Relaxed crystal structures

NeLaOBr (P4/nmm), relaxed in r2SCAN+rVV10:
{"group": "P4/nmm", "origin": 2, "cell": {"a": 4.048, "c": 11.326}, "sites": [["La", "2c", 0.25, 0.25, 0.1089], ["O", "2a", 0.75, 0.25, 0], ["Br", "2c", 0.25, 0.25, 0.7482], ["Ne", "2b", 0.75, 0.25, 0.5]]}

HeLaOBr (P4/nmm), relaxed in r2SCAN+rVV10:
{"group": "P4/nmm", "origin": 2, "cell": {"a": 4.049, "c": 11.572}, "sites": [["La", "2c", 0.25, 0.25, 0.1066], ["O", "2a", 0.75, 0.25, 0], ["Br", "2c", 0.25, 0.25, 0.7534], ["He", "2b", 0.75, 0.25, 0.5]]}
